Relaxed crystal structures

Li2CoH7 (Imm2), no spin, relaxed in r2SCAN:
{"group": "Imm2", "cell": {"a": 6.858, "b": 4.522, "c": 4.502}, "sites": [["Li", "4c", 0.2744, 0, 0.52], ["Co", "2a", 0, 0, 0.0573], ["H", "4c", 0.2211, 0, 0.0467], ["H", "2a", 0, 0, 0.377], ["H", "4d", 0, 0.2793, 0.2256], ["H", "4d", 0, 0.2139, 0.8062]]}

Li3Ni2H10 (Fmmm), relaxed in r2SCAN:
{"group": "Fmmm", "cell": {"a": 9.326, "b": 9.019, "c": 5.899}, "sites": [["Li", "4b", 0, 0, 0.5], ["Li", "8e", 0.25, 0.25, 0], ["Ni", "8d", 0.25, 0, 0.25], ["H", "8g", 0.1912, 0, 0], ["H", "32p", 0.1376, 0.1172, 0.2753]]}

Li2NiH6 (P42/mnm), no spin, relaxed in r2SCAN:
{"group": "P4_2/mnm", "cell": {"a": 4.25, "c": 7.985}, "sites": [["Li", "4e", 0, 0, 0.3315], ["Ni", "2a", 0, 0, 0], ["H", "4f", 0.2474, 0.2474, 0], ["H", "8j", 0.3243, 0.3243, 0.3695]]}

LiAsH2 (P-421m), relaxed in r2SCAN:
{"group": "P-42_1m", "cell": {"a": 5.071, "c": 4.736}, "sites": [["Li", "2a", 0, 0, 0], ["As", "2c", 0, 0.5, 0.178], ["H", "4e", 0.1525, 0.6525, 0.402]]}

Li2FeH7 (Fmm2), relaxed in r2SCAN:
{"group": "Fmm2", "cell": {"a": 6.719, "b": 6.883, "c": 6.48}, "sites": [["Li", "8b", 0.25, 0.25, 0.25], ["Fe", "4a", 0, 0, -0.0173], ["H", "8d", 0.2316, 0, -0.0416], ["H", "4a", 0, 0, 0.2199], ["H", "8c", 0, 0.2134, 0.038], ["H", "8c", 0, 0.1237, 0.7936]]}
